Relaxed crystal structures

CuNbSe2 (P63mc), relaxed in r2SCAN:
{"group": "P6_3mc", "cell": {"a": 3.553, "c": 13.798}, "sites": [["Cu", "2b", "1/3", "2/3", 0.4593], ["Nb", "2b", "1/3", "2/3", 0.2443], ["Se", "2b", "1/3", "2/3", 0.627], ["Se", "2b", "1/3", "2/3", 0.8664]]}

LiNbRhAl (F-43m), relaxed in r2SCAN:
{"group": "F-43m", "cell": {"a": 6.123}, "sites": [["Nb", "4a", 0, 0, 0], ["Al", "4b", 0.5, 0.5, 0.5], ["Rh", "4c", 0.25, 0.25, 0.25], ["Li", "4d", 0.75, 0.75, 0.75]]}

LiNbNiZn (F-43m), relaxed in PBE:
{"group": "F-43m", "cell": {"a": 5.955}, "sites": [["Nb", "4a", 0, 0, 0], ["Zn", "4b", 0.5, 0.5, 0.5], ["Ni", "4c", 0.25, 0.25, 0.25], ["Li", "4d", 0.75, 0.75, 0.75]]}

LiNbPtZn (F-43m), relaxed in PBE:
{"group": "F-43m", "cell": {"a": 6.19}, "sites": [["Nb", "4a", 0, 0, 0], ["Zn", "4b", 0.5, 0.5, 0.5], ["Pt", "4c", 0.25, 0.25, 0.25], ["Li", "4d", 0.75, 0.75, 0.75]]}

LiNbPtCd (F-43m), relaxed in PBE:
{"group": "F-43m", "cell": {"a": 6.385}, "sites": [["Nb", "4a", 0, 0, 0], ["Cd", "4b", 0.5, 0.5, 0.5], ["Pt", "4c", 0.25, 0.25, 0.25], ["Li", "4d", 0.75, 0.75, 0.75]]}

LiNbPtZn (F-43m), relaxed in r2SCAN:
{"group": "F-43m", "cell": {"a": 6.149}, "sites": [["Nb", "4a", 0, 0, 0], ["Zn", "4b", 0.5, 0.5, 0.5], ["Pt", "4c", 0.25, 0.25, 0.25], ["Li", "4d", 0.75, 0.75, 0.75]]}

LiNbRhAl (P4/nmm), relaxed in r2SCAN:
{"group": "P4/nmm", "origin": 2, "cell": {"a": 2.905, "c": 14.955}, "sites": [["Nb", "2c", 0.25, 0.25, 0.0748], ["Rh", "2c", 0.25, 0.25, 0.7964], ["Al", "2c", 0.25, 0.25, 0.3002], ["Li", "2c", 0.25, 0.25, 0.5707]]}
